Relaxed point defects in BiCs3Se3 (P213)

Each is one defect in a periodic cell, named by the atoms that it adds and removes. Nearby atoms may have rearranged, and its site needn't be the most stable one. Unless it was free, the lattice is the bulk crystal's, which may come from another functional.

One Se vacancy (Bi8Cs24Se23, charge +2), relaxed in r2SCAN+rVV10:
55
Lattice="10.5381 10.5381 0 10.5381 0 -10.5381 0 10.5381 -10.5381" pbc="T T T"
Cs 11.293 11.198 -20.382
Bi 17.832 18.578 -18.806
Se 17.028 15.837 -18.41
Se 14.376 11.786 -18.086
Bi 14.366 14.407 -18.093
Cs 11.252 9.751 -16.627
Cs 20.35 16.381 -16.535
Se 7.756 8.955 -16.38
Se 13.158 17.222 -15.339
Cs 15.213 9.896 -15.204
Cs 15.075 20.354 -15.098
Cs 16.601 16.576 -14.919
Se 16.365 13.117 -14.293
Cs 12.629 13.883 -13.681
Bi 8.139 12.676 -13.512
Bi 18.877 12.84 -13.454
Se 12.013 10.162 -13.251
Se 9.087 15.163 -13.338
Se 9.12 4.856 -13.223
Bi 12.79 7.612 -12.963
Bi 12.817 18.043 -12.791
Cs 8.592 8.597 -12.426
Se 15.317 7.889 -12.135
Se 4.787 7.879 -11.947
Cs 15.098 11.305 -11.322
Cs 5.938 15.186 -11.315
Cs 4.458 11.347 -11.152
Cs 16.489 15.13 -11.209
Se 7.878 11.97 -10.955
Se 18.576 12.052 -10.899
Se 13.189 14.278 -10.119
Se 13.229 4.157 -9.893
Cs 9.771 4.558 -9.876
Cs 11.184 11.178 -9.937
Cs 9.713 14.944 -9.85
Se 9.783 18.419 -9.114
Se 10.083 7.93 -9.038
Cs 13.757 7.551 -8.767
Cs 3.447 6.953 -8.601
Bi 7.555 8.121 -8.224
Se 6.859 5.546 -7.927
Se 14.257 10.966 -7.872
Bi 13.49 13.503 -7.574
Cs 6.907 1.891 -7.203
Cs 7.473 12.272 -7.093
Se 10.974 13.169 -6.797
Cs 9.962 5.813 -5.995
Cs 11.31 9.731 -5.988
Se 7.908 8.855 -5.688
Se 2.548 6.858 -4.986
Cs 5.993 5.95 -4.526
Se 5.593 2.527 -3.721
Cs 1.959 3.386 -3.459
Se 12.004 10.041 -2.516
Cs 8.55 8.626 -2.012

One Se vacancy (Bi8Cs24Se23, charge -2), relaxed in r2SCAN+rVV10:
55
Lattice="10.5381 10.5381 0 10.5381 0 -10.5381 0 10.5381 -10.5381" pbc="T T T"
Cs 11.265 11.22 -20.484
Bi 18.208 18.837 -18.811
Se 17.359 16.334 -18.513
Bi 13.523 13.496 -18.199
Cs 11.274 10.115 -16.572
Cs 20.44 16.477 -16.459
Se 7.914 9.075 -16.269
Se 13.155 17.218 -15.434
Cs 15.209 9.887 -15.192
Cs 15.145 20.365 -15.159
Cs 16.599 16.556 -15.079
Se 16.258 13.137 -14.247
Cs 12.41 13.9 -13.76
Bi 18.797 12.833 -13.455
Bi 8.017 13.113 -13.331
Se 9.035 4.845 -13.172
Se 12.087 10.129 -13.157
Se 9.292 15.684 -13.151
Bi 12.869 7.584 -12.87
Bi 12.783 18.011 -12.89
Cs 8.607 8.839 -12.488
Se 4.816 7.825 -12.073
Se 15.394 7.884 -12.034
Cs 4.519 11.328 -11.398
Cs 15.029 11.311 -11.293
Cs 5.895 15.117 -11.164
Cs 16.48 15.165 -11.174
Se 18.478 12.038 -10.901
Se 7.907 11.915 -10.718
Se 13.127 3.747 -10.258
Se 13.252 14.297 -10.026
Cs 11.164 11.2 -9.884
Cs 9.784 4.453 -9.777
Cs 9.778 15.013 -9.75
Se 10.171 7.861 -9.066
Se 10.238 18.505 -8.966
Cs 13.91 7.022 -8.657
Cs 3.414 7.182 -8.621
Bi 7.632 8.226 -8.288
Se 6.831 5.667 -7.918
Se 14.26 10.82 -7.902
Se 3.726 10.882 -7.936
Bi 13.51 13.378 -7.464
Cs 7.017 12.478 -7.213
Cs 6.965 1.886 -7.131
Se 10.95 13.155 -6.691
Cs 11.306 9.697 -6.054
Cs 9.936 5.676 -5.983
Se 7.912 8.98 -5.743
Se 2.621 6.875 -4.898
Cs 6.081 5.999 -4.444
Se 5.376 2.63 -4.033
Cs 1.923 3.39 -3.352
Se 11.975 10.024 -2.625
Cs 8.611 8.595 -1.856

One Se vacancy (Bi8Cs24Se23, charge +1, atomic moments summing to 0.6 μB), relaxed in r2SCAN+rVV10:
55
Lattice="10.5381 10.5381 0 10.5381 0 -10.5381 0 10.5381 -10.5381" pbc="T T T"
Cs 11.242 11.224 -20.475
Bi 18.15 18.855 -18.812
Se 17.301 16.336 -18.502
Bi 13.987 13.678 -18.242
Cs 11.324 9.801 -16.575
Cs 20.386 16.48 -16.497
Se 7.895 9.139 -16.277
Se 13.116 17.247 -15.326
Cs 15.205 9.88 -15.145
Cs 16.589 16.604 -15.053
Cs 15.121 20.351 -15.145
Se 16.263 13.152 -14.296
Cs 12.611 13.942 -13.631
Bi 8.177 12.724 -13.497
Bi 18.792 12.84 -13.492
Se 9.081 15.23 -13.279
Se 9.045 4.844 -13.227
Se 12.042 10.159 -13.164
Bi 12.821 7.607 -12.874
Bi 12.794 18.093 -12.803
Cs 8.608 8.611 -12.468
Se 15.352 7.869 -12.062
Se 4.791 7.853 -12.007
Cs 4.479 11.29 -11.307
Cs 15.051 11.288 -11.283
Cs 5.93 15.142 -11.203
Cs 16.453 15.152 -11.197
Se 7.89 12.003 -10.943
Se 18.493 12.053 -10.942
Se 13.165 3.833 -10.12
Se 13.198 14.309 -10.038
Cs 9.743 4.532 -9.87
Cs 11.157 11.19 -9.884
Cs 9.736 15.058 -9.786
Se 10.099 7.904 -9.045
Se 10.156 18.508 -9.044
Cs 3.37 7.145 -8.595
Cs 13.892 7.277 -8.647
Bi 7.565 8.158 -8.236
Se 6.817 5.602 -7.914
Se 14.212 10.946 -7.86
Se 3.72 11.056 -7.826
Bi 13.444 13.487 -7.511
Cs 6.876 1.904 -7.229
Cs 7.29 12.403 -7.171
Se 10.909 13.19 -6.759
Cs 9.927 5.837 -5.968
Cs 11.296 9.737 -6.034
Se 7.894 8.933 -5.702
Se 2.582 6.816 -4.877
Cs 6.015 5.988 -4.483
Se 5.645 2.556 -3.749
Cs 1.931 3.369 -3.391
Se 12.008 10.089 -2.602
Cs 8.594 8.605 -1.919

One Se vacancy (Bi8Cs24Se23, charge -1, atomic moments summing to 0.5 μB), relaxed in r2SCAN+rVV10:
55
Lattice="10.5381 10.5381 0 10.5381 0 -10.5381 0 10.5381 -10.5381" pbc="T T T"
Cs 11.265 11.208 -20.49
Bi 18.206 18.861 -18.799
Se 17.349 16.354 -18.51
Bi 13.574 13.501 -18.229
Cs 11.314 10.017 -16.588
Cs 20.428 16.488 -16.459
Se 7.918 9.104 -16.249
Se 13.143 17.228 -15.401
Cs 15.205 9.893 -15.192
Cs 16.594 16.558 -15.075
Cs 15.135 20.359 -15.148
Se 16.254 13.136 -14.243
Cs 12.498 13.924 -13.683
Bi 18.79 12.824 -13.464
Bi 8.09 13.01 -13.389
Se 9.038 4.833 -13.195
Se 12.073 10.169 -13.156
Se 9.2 15.556 -13.186
Bi 12.839 7.617 -12.866
Bi 12.796 18.026 -12.862
Cs 8.605 8.771 -12.495
Se 4.805 7.83 -12.062
Se 15.37 7.863 -12.036
Cs 4.506 11.304 -11.36
Cs 15.045 11.287 -11.284
Cs 5.897 15.087 -11.162
Cs 16.477 15.165 -11.168
Se 18.483 12.033 -10.913
Se 7.916 11.959 -10.827
Se 13.128 3.728 -10.277
Se 13.228 14.306 -10.035
Cs 11.169 11.195 -9.862
Cs 9.78 4.477 -9.812
Cs 9.758 15.037 -9.745
Se 10.143 7.882 -9.061
Se 10.226 18.503 -8.98
Cs 13.898 7.04 -8.631
Cs 3.386 7.218 -8.603
Bi 7.607 8.2 -8.255
Se 6.812 5.648 -7.906
Se 3.738 10.88 -7.936
Se 14.242 10.879 -7.88
Bi 13.506 13.438 -7.496
Cs 6.995 12.486 -7.274
Cs 6.943 1.888 -7.163
Se 10.971 13.185 -6.714
Cs 11.311 9.722 -6.059
Cs 9.931 5.756 -5.983
Se 7.917 8.98 -5.722
Se 2.602 6.873 -4.881
Cs 6.048 6.02 -4.456
Se 5.508 2.611 -3.912
Cs 1.961 3.388 -3.347
Se 11.991 10.02 -2.625
Cs 8.618 8.552 -1.874

One Cs vacancy (Bi8Cs23Se24, charge -1), relaxed in r2SCAN+rVV10:
55
Lattice="10.5381 10.5381 0 10.5381 0 -10.5381 0 10.5381 -10.5381" pbc="T T T"
Cs 11.196 11.196 -20.418
Bi 18.096 18.735 -18.949
Se 17.307 16.217 -18.445
Bi 13.507 13.505 -18.118
Se 10.971 13.207 -17.324
Cs 11.247 9.772 -16.571
Se 7.79 9.117 -16.485
Cs 20.391 16.536 -16.448
Se 13.171 17.307 -15.397
Cs 15.21 9.879 -15.181
Cs 15.18 20.391 -15.078
Cs 16.682 16.686 -14.934
Se 16.215 13.174 -14.314
Cs 12.511 13.913 -13.898
Bi 18.738 12.679 -13.531
Bi 8.237 12.808 -13.372
Se 9.114 4.607 -13.292
Se 12.191 10.274 -13.237
Se 9.048 15.36 -13.169
Bi 12.677 18.094 -12.876
Bi 12.8 7.712 -12.844
Se 4.606 7.788 -11.961
Se 15.351 7.904 -12.029
Cs 4.511 11.244 -11.308
Cs 15.043 11.328 -11.28
Cs 5.9 15.204 -11.198
Cs 16.537 15.176 -11.227
Se 18.462 11.973 -10.954
Se 7.847 12.181 -10.815
Se 13.207 3.753 -10.118
Se 13.229 14.28 -10.13
Cs 11.102 11.097 -9.979
Cs 9.773 4.508 -9.838
Cs 9.801 15.033 -9.748
Se 10.138 18.451 -9.109
Se 10.278 7.84 -8.892
Cs 3.327 7.155 -8.568
Cs 13.906 7.177 -8.572
Bi 7.718 8.234 -8.279
Se 6.803 5.731 -7.946
Se 3.757 10.967 -7.871
Se 14.29 10.95 -7.849
Bi 13.493 13.486 -7.594
Cs 7.165 1.976 -7.212
Cs 7.186 12.509 -7.172
Se 10.958 13.228 -6.793
Cs 11.335 9.798 -6.039
Cs 9.882 5.895 -5.874
Se 7.911 9.048 -5.727
Se 2.592 6.804 -4.813
Cs 6.039 6.044 -4.5
Se 5.729 2.598 -3.742
Cs 1.974 3.335 -3.378
Se 11.978 10.137 -2.619
Cs 8.603 8.594 -1.949

One Bi vacancy (Bi7Cs24Se24, charge -3), relaxed in r2SCAN+rVV10:
55
Lattice="10.5381 10.5381 0 10.5381 0 -10.5381 0 10.5381 -10.5381" pbc="T T T"
Cs 11.756 11.743 -19.884
Bi 18.125 18.764 -18.779
Se 17.367 16.206 -18.526
Se 10.248 13.055 -16.665
Cs 20.458 16.454 -16.457
Cs 11.296 9.74 -16.414
Se 7.838 8.944 -16.222
Se 13.095 17.369 -15.409
Cs 15.152 20.461 -15.167
Cs 15.038 9.794 -15.137
Cs 16.52 16.515 -15.096
Se 16.209 13.092 -14.245
Cs 12.448 13.867 -13.995
Bi 8.469 13.021 -13.869
Bi 18.77 12.839 -13.491
Se 8.951 4.856 -13.223
Se 9.117 15.586 -13.246
Se 12.103 9.854 -13.001
Bi 12.844 18.119 -12.847
Bi 13.017 7.207 -12.608
Cs 8.667 8.641 -12.404
Se 4.861 7.839 -12.132
Se 15.582 7.828 -11.96
Cs 4.667 11.309 -11.353
Cs 15.049 11.22 -11.323
Cs 5.944 15.04 -11.282
Se 8.082 12.104 -11.237
Cs 16.46 15.154 -11.145
Se 13.045 4.44 -10.855
Se 18.607 12.073 -10.936
Se 13.19 14.229 -10.184
Cs 11.148 11.148 -9.935
Cs 9.759 15.057 -9.861
Cs 9.734 4.653 -9.741
Se 9.875 8.078 -8.965
Se 10.146 18.603 -8.998
Cs 3.183 7.049 -8.573
Cs 13.848 7.096 -8.633
Bi 7.212 8.478 -8.047
Se 4.497 10.198 -8.047
Se 6.517 5.85 -7.909
Se 14.223 10.922 -7.882
Bi 13.455 13.474 -7.627
Cs 7.07 1.946 -7.355
Cs 7.119 12.456 -7.204
Se 10.902 13.197 -6.861
Cs 9.796 5.952 -6.031
Cs 11.224 9.761 -6.024
Se 7.835 9.124 -5.475
Se 2.623 6.518 -4.697
Cs 6.081 6.082 -4.453
Se 5.845 2.622 -4.018
Cs 1.941 3.183 -3.482
Se 12.079 10.139 -2.466
Cs 8.686 8.685 -1.85

One Bi vacancy (Bi7Cs24Se24, charge -2, atomic moments summing to 0.6 μB), loosely relaxed in r2SCAN+rVV10:
55
Lattice="10.5381 10.5381 0 10.5381 0 -10.5381 0 10.5381 -10.5381" pbc="T T T"
Cs 11.49 11.563 -20.042
Bi 18.133 18.789 -18.796
Se 17.391 16.229 -18.528
Se 10.203 13.008 -16.587
Cs 20.443 16.47 -16.458
Cs 11.296 9.719 -16.388
Se 7.822 8.953 -16.24
Se 13.089 17.398 -15.39
Cs 15.044 9.81 -15.141
Cs 16.516 16.514 -15.092
Cs 15.143 20.444 -15.149
Se 16.229 13.082 -14.241
Bi 8.45 13.028 -13.872
Cs 12.45 13.919 -13.922
Bi 18.788 12.813 -13.492
Se 8.966 4.826 -13.231
Se 9.095 15.589 -13.238
Se 12.078 9.821 -12.958
Bi 12.813 18.127 -12.826
Bi 13.068 7.188 -12.646
Cs 8.627 8.66 -12.425
Se 4.827 7.83 -12.113
Se 15.611 7.844 -11.997
Cs 4.671 11.327 -11.385
Cs 15.07 11.221 -11.296
Cs 5.947 15.049 -11.271
Se 8.088 12.098 -11.212
Cs 16.471 15.147 -11.177
Se 12.979 4.645 -10.936
Se 18.6 12.063 -10.928
Se 13.215 14.207 -10.181
Cs 11.147 11.18 -9.921
Cs 9.79 15.082 -9.868
Cs 9.696 4.654 -9.718
Se 9.832 8.109 -8.989
Se 10.167 18.608 -8.988
Cs 3.169 6.983 -8.619
Cs 13.934 7.221 -8.603
Se 4.704 10.11 -8.105
Bi 7.202 8.438 -7.991
Se 6.526 5.802 -7.915
Se 14.206 10.921 -7.865
Bi 13.489 13.485 -7.618
Cs 7.013 1.92 -7.336
Cs 7.257 12.488 -7.173
Se 10.933 13.227 -6.87
Cs 9.825 5.927 -6.017
Cs 11.224 9.796 -5.985
Se 7.847 9.092 -5.45
Se 2.633 6.536 -4.758
Cs 6.076 6.049 -4.469
Se 5.794 2.614 -3.986
Cs 1.931 3.189 -3.541
Se 12.068 10.158 -2.45
Cs 8.695 8.663 -1.84

One interstitial Se atom (Bi8Cs24Se25, charge -2), relaxed in r2SCAN+rVV10:
57
Lattice="10.5381 10.5381 0 10.5381 0 -10.5381 0 10.5381 -10.5381" pbc="T T T"
Cs 11.156 11.175 -20.391
Bi 18.039 18.663 -18.897
Se 17.3 16.121 -18.457
Bi 13.522 13.332 -17.936
Se 10.936 13.109 -17.247
Cs 11.29 9.667 -16.585
Se 7.81 9.021 -16.372
Cs 20.419 16.483 -16.429
Se 13.118 17.326 -15.362
Cs 15.226 9.962 -15.181
Cs 15.16 20.414 -15.132
Cs 16.564 16.61 -15.047
Se 16.105 13.193 -14.316
Cs 12.475 13.95 -13.859
Bi 18.639 12.751 -13.547
Bi 8.323 12.753 -13.423
Se 8.913 4.7 -13.228
Bi 13.259 7.958 -13.166
Se 11.911 10.51 -13.246
Se 9.096 15.305 -13.169
Bi 12.834 18.121 -12.821
Cs 8.902 8.545 -12.463
Se 4.834 7.854 -12.03
Se 15.829 7.994 -11.802
Se 11.754 6.536 -11.623
Cs 4.514 11.294 -11.29
Cs 14.99 11.351 -11.267
Cs 5.874 15.144 -11.213
Cs 16.457 15.153 -11.143
Se 18.433 12.021 -10.971
Se 7.938 11.998 -10.878
Se 13.177 14.359 -10.025
Se 13.247 3.644 -9.872
Cs 11.234 11.113 -9.879
Cs 9.763 4.481 -9.746
Cs 9.751 14.993 -9.746
Se 10.066 18.42 -9.109
Se 9.882 7.952 -8.919
Cs 13.858 7.181 -8.812
Cs 3.344 7.175 -8.63
Bi 7.413 8.239 -8.06
Se 3.768 10.805 -7.873
Se 6.721 5.651 -7.831
Se 14.282 11.06 -7.794
Bi 13.408 13.585 -7.467
Cs 7.174 1.917 -7.176
Cs 7.188 12.444 -7.2
Se 10.86 13.18 -6.733
Cs 11.31 9.766 -6.02
Cs 9.874 5.871 -5.918
Se 7.898 9.032 -5.538
Se 2.7 6.591 -5.177
Cs 6.065 6.022 -4.391
Se 5.791 2.546 -3.736
Cs 1.895 3.636 -3.202
Se 12.068 10.13 -2.579
Cs 8.7 8.616 -1.937

One interstitial Se atom (Bi8Cs24Se25, charge -1, atomic moments summing to 0.6 μB), loosely relaxed in r2SCAN+rVV10:
57
Lattice="10.5381 10.5381 0 10.5381 0 -10.5381 0 10.5381 -10.5381" pbc="T T T"
Cs 11.166 11.185 -20.395
Bi 18.075 18.704 -18.848
Se 17.301 16.167 -18.464
Bi 13.535 13.34 -17.943
Se 10.955 13.12 -17.227
Cs 11.291 9.696 -16.617
Cs 20.414 16.476 -16.413
Se 7.832 9.025 -16.328
Se 13.123 17.323 -15.365
Cs 15.232 9.962 -15.199
Cs 15.15 20.412 -15.126
Cs 16.565 16.604 -15.038
Se 16.108 13.192 -14.304
Cs 12.474 13.948 -13.864
Bi 18.641 12.739 -13.543
Bi 8.286 12.787 -13.453
Se 12.021 10.41 -13.251
Se 8.922 4.687 -13.213
Bi 13.212 7.927 -13.151
Se 9.077 15.327 -13.166
Bi 12.833 18.116 -12.824
Cs 8.814 8.532 -12.436
Se 4.833 7.856 -12.031
Se 15.697 7.997 -11.951
Se 11.728 6.529 -11.617
Cs 4.507 11.297 -11.297
Cs 15.01 11.379 -11.269
Cs 5.874 15.142 -11.203
Cs 16.468 15.156 -11.15
Se 18.434 11.997 -10.97
Se 7.946 12.001 -10.915
Se 13.182 14.336 -10.048
Se 13.237 3.657 -9.88
Cs 11.226 11.109 -9.868
Cs 9.737 4.45 -9.713
Cs 9.755 14.994 -9.743
Se 10.086 18.424 -9.079
Se 9.893 7.939 -8.923
Cs 13.838 7.163 -8.744
Cs 3.345 7.177 -8.638
Bi 7.421 8.245 -8.066
Se 3.766 10.813 -7.886
Se 6.707 5.662 -7.84
Se 14.294 11.026 -7.818
Bi 13.453 13.552 -7.501
Cs 7.176 1.918 -7.171
Cs 7.2 12.451 -7.199
Se 10.914 13.196 -6.73
Cs 11.316 9.765 -6.018
Cs 9.878 5.88 -5.92
Se 7.907 9.025 -5.543
Se 2.715 6.713 -5.093
Cs 6.097 6.02 -4.423
Se 5.756 2.57 -3.739
Cs 1.886 3.563 -3.199
Se 12.058 10.121 -2.577
Cs 8.688 8.619 -1.928

One interstitial Cs atom (Bi8Cs25Se24, charge +1), relaxed in r2SCAN+rVV10:
57
Lattice="10.5381 10.5381 0 10.5381 0 -10.5381 0 10.5381 -10.5381" pbc="T T T"
Cs 11.123 11.273 -20.442
Bi 18.111 18.675 -18.826
Se 17.621 16.058 -18.387
Cs 14.395 16.824 -18.069
Bi 13.469 13.27 -18.003
Se 10.92 13.177 -17.24
Cs 11.215 9.753 -16.566
Cs 20.511 16.509 -16.443
Se 7.778 9.044 -16.331
Cs 15.105 9.98 -15.197
Cs 15.078 20.455 -15.17
Se 13.052 17.322 -15.097
Cs 16.7 16.664 -14.886
Se 16.28 13.24 -14.393
Cs 12.416 13.92 -13.868
Bi 8.156 12.85 -13.561
Bi 18.803 12.904 -13.542
Se 9.034 15.355 -13.275
Se 9.139 4.877 -13.186
Bi 12.938 7.302 -13.232
Se 11.977 9.814 -13.076
Bi 12.8 18.234 -12.614
Cs 8.488 8.684 -12.442
Se 15.413 7.839 -12.291
Se 4.837 8 -11.986
Cs 15.075 11.399 -11.46
Cs 4.412 11.425 -11.329
Cs 5.95 15.205 -11.192
Cs 16.486 15.236 -11.22
Se 7.82 12.105 -11.017
Se 18.444 12.109 -11.018
Se 13.236 14.327 -10.203
Cs 11.002 11.489 -9.976
Se 13.249 3.849 -9.905
Cs 12.997 8.445 -9.905
Cs 9.844 15.144 -9.869
Cs 9.772 4.571 -9.74
Se 10.099 18.544 -9.096
Se 9.824 8.103 -9.04
Cs 3.305 7.178 -8.721
Bi 7.314 8.29 -8.171
Se 6.709 5.702 -7.957
Se 3.672 10.787 -7.958
Se 14.297 11.009 -7.956
Bi 13.532 13.561 -7.654
Cs 7.153 1.939 -7.231
Cs 7.224 12.438 -7.236
Se 11.008 13.259 -6.83
Cs 9.85 5.983 -5.976
Cs 11.254 9.813 -6.043
Se 7.816 9.074 -5.664
Se 2.777 6.782 -5.228
Cs 6.123 6.009 -4.565
Se 5.624 2.635 -3.816
Cs 1.936 3.288 -3.44
Se 11.987 10.186 -2.604
Cs 8.582 8.666 -1.99

One interstitial Bi atom (Bi9Cs24Se24, charge +3), relaxed in r2SCAN+rVV10:
57
Lattice="10.5381 10.5381 0 10.5381 0 -10.5381 0 10.5381 -10.5381" pbc="T T T"
Cs 11.23 11.256 -20.394
Bi 18.168 18.752 -18.793
Se 17.591 16.146 -18.477
Bi 13.531 13.342 -17.969
Se 10.983 13.208 -17.191
Cs 20.5 16.437 -16.51
Cs 11.239 9.815 -16.434
Se 7.827 9.068 -16.274
Se 13.134 17.335 -15.258
Cs 15.076 20.461 -15.269
Cs 15.163 9.929 -15.055
Cs 16.685 16.639 -15.005
Se 16.44 13.216 -14.402
Cs 12.415 14.073 -13.866
Bi 8.138 12.926 -13.705
Bi 18.963 12.968 -13.545
Se 8.964 15.446 -13.304
Se 9.243 4.981 -13.18
Bi 12.53 7.104 -13.074
Bi 12.832 18.157 -12.746
Se 11.906 9.825 -12.628
Cs 8.344 8.661 -12.446
Se 4.837 7.937 -12.048
Se 14.874 7.712 -11.765
Cs 15.27 11.475 -11.549
Cs 4.399 11.323 -11.289
Cs 16.576 15.256 -11.255
Se 7.736 12.113 -11.206
Cs 5.935 15.141 -11.243
Se 18.59 12.155 -11.026
Bi 12.713 8.789 -10.184
Se 13.301 14.222 -10.158
Se 13.294 3.734 -9.927
Cs 9.881 15.292 -9.93
Cs 9.879 4.568 -9.738
Cs 10.648 11.697 -9.736
Se 10.164 8.091 -9.098
Se 10.188 18.59 -8.973
Cs 3.317 7.228 -8.708
Se 14.039 10.459 -8.395
Bi 7.493 8.404 -8.248
Se 6.804 5.884 -8.007
Cs 14.3 6.53 -7.929
Se 3.73 10.809 -7.791
Bi 13.687 13.219 -7.77
Cs 7.403 1.939 -7.259
Cs 7.066 12.542 -7.274
Se 11.311 13.275 -6.702
Cs 9.909 6.005 -5.984
Cs 11.27 9.769 -5.996
Se 7.836 9.168 -5.752
Se 2.689 6.849 -4.99
Cs 6.096 6.108 -4.553
Se 5.613 2.694 -3.998
Cs 2.019 3.159 -3.283
Se 12.032 10.134 -2.599
Cs 8.76 8.701 -1.894

One interstitial Bi atom (Bi9Cs24Se24, charge +2, atomic moments summing to 0.6 μB), relaxed in r2SCAN+rVV10:
57
Lattice="10.5381 10.5381 0 10.5381 0 -10.5381 0 10.5381 -10.5381" pbc="T T T"
Cs 11.24 11.255 -20.393
Bi 18.143 18.752 -18.796
Se 17.52 16.158 -18.48
Bi 13.533 13.385 -17.994
Se 10.984 13.2 -17.211
Cs 11.272 9.758 -16.52
Cs 20.485 16.446 -16.514
Se 7.846 9.045 -16.276
Se 13.144 17.317 -15.255
Cs 15.12 20.454 -15.194
Cs 15.107 9.895 -15.052
Cs 16.658 16.62 -15.019
Se 16.366 13.193 -14.352
Cs 12.451 14.048 -13.865
Bi 8.163 12.932 -13.637
Bi 18.908 12.936 -13.539
Se 9.013 15.452 -13.271
Se 9.184 4.943 -13.202
Bi 12.597 7.015 -13.091
Se 11.71 9.602 -12.949
Bi 12.805 18.145 -12.747
Cs 8.299 8.612 -12.39
Se 4.802 7.918 -12.026
Se 14.94 7.863 -11.87
Cs 15.243 11.495 -11.423
Cs 4.408 11.335 -11.297
Cs 5.924 15.226 -11.254
Cs 16.557 15.245 -11.225
Se 7.738 12.154 -11.128
Se 18.589 12.144 -11.005
Bi 12.72 8.961 -10.374
Se 13.306 14.224 -10.091
Se 13.295 3.74 -9.966
Cs 9.865 15.266 -9.872
Cs 9.894 4.583 -9.762
Cs 10.728 11.694 -9.772
Se 10.231 8.095 -9.107
Se 10.157 18.58 -9.025
Cs 3.359 7.201 -8.673
Bi 7.577 8.457 -8.236
Se 14.211 10.571 -8.119
Se 6.866 5.926 -8.027
Cs 14.195 6.655 -8.014
Se 3.756 10.858 -7.808
Bi 13.66 13.233 -7.648
Cs 7.319 1.897 -7.249
Cs 7.102 12.547 -7.221
Se 11.192 13.224 -6.695
Cs 9.927 6.004 -5.982
Cs 11.316 9.748 -6.02
Se 7.862 9.189 -5.709
Se 2.732 6.711 -5.05
Cs 6.136 6.114 -4.578
Se 5.645 2.703 -3.938
Cs 1.996 3.154 -3.344
Se 12.031 10.13 -2.597
Cs 8.732 8.708 -1.922

Se in place of one Cs atom (Bi8Cs23Se25, charge +1), relaxed in r2SCAN+rVV10:
56
Lattice="10.5381 10.5381 0 10.5381 0 -10.5381 0 10.5381 -10.5381" pbc="T T T"
Bi 17.986 19.066 -18.631
Se 17.409 16.486 -18.535
Bi 13.247 13.435 -18.219
Se 10.577 12.744 -17.926
Cs 11.438 9.681 -16.54
Cs 20.48 16.539 -16.532
Se 7.95 9.101 -16.099
Se 13.163 17.18 -15.41
Cs 15.253 9.83 -15.141
Cs 16.615 16.51 -15.067
Cs 15.134 20.389 -15.119
Se 16.545 12.999 -14.216
Cs 12.533 13.89 -13.725
Bi 19.09 12.815 -13.579
Bi 8.193 12.744 -13.437
Se 9.181 4.822 -13.323
Se 9.109 15.262 -13.268
Se 12.09 10.133 -13.14
Bi 12.869 7.575 -12.855
Bi 12.834 18.045 -12.879
Cs 8.602 8.683 -12.421
Se 4.846 7.829 -12.09
Se 15.396 7.871 -12.038
Cs 15.051 11.278 -11.269
Cs 4.236 11.269 -11.228
Cs 5.972 15.169 -11.172
Cs 16.554 15.15 -11.23
Se 18.589 11.977 -10.933
Se 7.865 12.07 -10.875
Se 13.259 3.858 -10.119
Se 13.24 14.365 -10.103
Cs 9.827 4.544 -9.955
Cs 11.177 11.22 -9.885
Cs 9.804 15.198 -9.814
Se 9.781 0.585 -9.273
Se 9.993 19.056 -9.167
Se 10.158 7.915 -9.077
Cs 3.476 7.277 -8.67
Cs 13.89 7.231 -8.627
Bi 7.63 8.208 -8.271
Se 6.82 5.674 -7.971
Se 14.314 11.011 -7.864
Se 3.823 11.061 -7.775
Bi 13.507 13.547 -7.564
Cs 7.269 12.4 -7.22
Cs 6.996 2.028 -7.039
Se 10.965 13.236 -6.802
Cs 9.939 5.72 -6.061
Cs 11.376 9.729 -6.075
Se 7.963 8.961 -5.733
Se 2.667 6.74 -4.844
Cs 6.096 5.992 -4.495
Se 5.66 2.583 -3.653
Cs 2.041 3.297 -3.367
Se 11.974 10 -2.61
Cs 8.648 8.601 -2.084

Se in place of one Cs atom (Bi8Cs23Se25, charge +3), relaxed in r2SCAN+rVV10:
56
Lattice="10.5381 10.5381 0 10.5381 0 -10.5381 0 10.5381 -10.5381" pbc="T T T"
Cs 11.04 11.055 -20.559
Se 19.714 18.671 -19.401
Bi 17.378 18.579 -18.252
Bi 13.386 13.375 -18.226
Se 16.983 15.952 -17.56
Se 10.808 13.206 -17.521
Cs 20.577 16.511 -16.63
Cs 11.002 9.804 -16.503
Se 7.418 8.403 -15.645
Se 14.02 17.012 -15.647
Cs 15.221 10.138 -15.072
Cs 14.958 20.604 -15.086
Se 16.606 16.632 -14.98
Se 15.933 14.047 -14.598
Bi 18.559 13.355 -14.214
Cs 12.281 13.706 -14.01
Se 8.382 5.424 -13.632
Bi 8.23 12.883 -13.359
Se 12.117 10.246 -13.131
Se 9.094 15.396 -13.144
Bi 13.33 17.408 -13.023
Bi 12.863 7.7 -12.855
Se 12.185 19.748 -12.943
Se 5.401 7.439 -12.659
Cs 8.834 8.845 -12.22
Se 15.372 7.918 -11.982
Se 18.653 12.197 -11.882
Cs 4.577 11.002 -11.259
Cs 15.113 11.365 -11.269
Cs 16.518 14.977 -11.004
Cs 6.002 15.231 -10.931
Se 7.95 12.141 -10.813
Se 13.212 3.534 -10.271
Cs 9.813 4.562 -10.07
Se 13.208 14.402 -10.033
Cs 11.263 11.256 -9.804
Cs 9.815 15.133 -9.705
Se 10.256 7.93 -8.938
Cs 13.692 7.029 -8.789
Cs 3.604 7.148 -8.401
Bi 7.707 8.204 -8.203
Se 3.54 10.793 -7.863
Se 14.417 11.036 -7.865
Se 6.994 5.66 -7.849
Bi 13.571 13.556 -7.513
Cs 7.043 12.286 -7.369
Cs 7.172 2.114 -6.935
Se 11.055 13.21 -6.657
Cs 11.361 9.804 -5.951
Cs 10.141 5.993 -5.841
Se 7.916 9.086 -5.697
Se 2.664 6.977 -4.861
Cs 6.087 6.089 -4.438
Se 5.687 2.666 -3.547
Cs 2.132 3.594 -3.369
Cs 8.52 8.529 -2.006
